Relaxed crystal structures

Zn4MnTe5 (I-4), relaxed in r2SCAN+rVV10:
{"group": "I-4", "cell": {"a": 9.68, "c": 6.128}, "sites": [["Zn", "8g", 0.0998, 0.3021, 0.5006], ["Mn", "2a", 0, 0, 0], ["Te", "2c", 0, 0.5, 0.25], ["Te", "8g", 0.1025, 0.7964, 0.7428]]}

Mn2ZnAs2 (Cm), relaxed in r2SCAN+rVV10:
{"group": "Cm", "cell": {"a": 7.237, "b": 3.929, "c": 6.591, "beta": 95.11}, "sites": [["Mn", "2a", 0, 0, 0], ["Mn", "2a", 0.4017, 0, 0.3437], ["Zn", "2a", 0.6569, 0, 0.7438], ["As", "2a", 0.6928, 0, 0.1443], ["As", "2a", 0.9654, 0, 0.6144]]}

Mn2Zn2As2Te (I-4m2), relaxed in r2SCAN+rVV10:
{"group": "I-4m2", "cell": {"a": 4.161, "c": 17.885}, "sites": [["Mn", "2a", 0, 0, 0], ["Mn", "2b", 0, 0, 0.5], ["As", "4f", 0, 0.5, 0.082], ["Zn", "4e", 0, 0, 0.1627], ["Te", "2d", 0, 0.5, 0.75]]}

MnZnSb (P21/m), relaxed in r2SCAN+rVV10:
{"group": "P2_1/m", "cell": {"a": 4.296, "b": 4.189, "c": 6.172, "beta": 91.72}, "sites": [["Mn", "2e", 0.2287, 0.25, 0.4991], ["Zn", "2e", 0.7385, 0.25, 0.2263], ["Sb", "2e", 0.7258, 0.25, 0.7894]]}

Mn2ZnSb2 (P42/nmc), relaxed in r2SCAN+rVV10:
{"group": "P4_2/nmc", "origin": 1, "cell": {"a": 4.391, "c": 12.617}, "sites": [["Zn", "2a", 0, 0, 0], ["Mn", "4c", 0, 0, 0.2533], ["Sb", "4d", 0, 0.5, 0.12]]}

MnZn2As2 (Pmmn), relaxed in r2SCAN+rVV10:
{"group": "Pmmn", "origin": 1, "cell": {"a": 4.13, "b": 4.113, "c": 11.665}, "sites": [["Mn", "2a", 0, 0, 0.9941], ["As", "2b", 0, 0.5, 0.1271], ["Zn", "2a", 0, 0, 0.2503], ["As", "2b", 0, 0.5, 0.6301], ["Zn", "2a", 0, 0, 0.5203]]}

MnZn2As2 (Pmm2), relaxed in r2SCAN+rVV10:
{"group": "Pmm2", "cell": {"a": 4.112, "b": 4.124, "c": 11.769}, "sites": [["Mn", "1a", 0, 0, 0], ["Mn", "1d", 0.5, 0.5, 0.2457], ["Zn", "1a", 0, 0, 0.2613], ["Zn", "1d", 0.5, 0.5, 0.4989], ["Zn", "1a", 0, 0, 0.7298], ["Zn", "1d", 0.5, 0.5, 0.7634], ["As", "1b", 0, 0.5, 0.1247], ["As", "1b", 0, 0.5, 0.6178], ["As", "1c", 0.5, 0, 0.3788], ["As", "1c", 0.5, 0, 0.8735]]}

MnZn2As2 (Pmmn), relaxed in HSE06:
{"group": "Pmmn", "origin": 1, "cell": {"a": 4.251, "b": 4.176, "c": 11.764}, "sites": [["Mn", "2a", 0, 0, 0.9905], ["As", "2b", 0, 0.5, 0.1287], ["Zn", "2a", 0, 0, 0.2527], ["As", "2b", 0, 0.5, 0.6287], ["Zn", "2a", 0, 0, 0.5215]]}

MnZn2As2 (I-42m), relaxed in r2SCAN+rVV10:
{"group": "I-42m", "cell": {"a": 5.832, "c": 23.584}, "sites": [["Mn", "4c", 0, 0.5, 0], ["Mn", "4e", 0, 0, 0.1263], ["Zn", "4e", 0, 0, 0.2493], ["Zn", "4e", 0, 0, 0.3867], ["Zn", "8h", 0, 0.5, 0.1331], ["As", "8i", 0.2442, 0.2442, 0.0631], ["As", "8i", 0.2457, 0.2457, 0.3097]]}
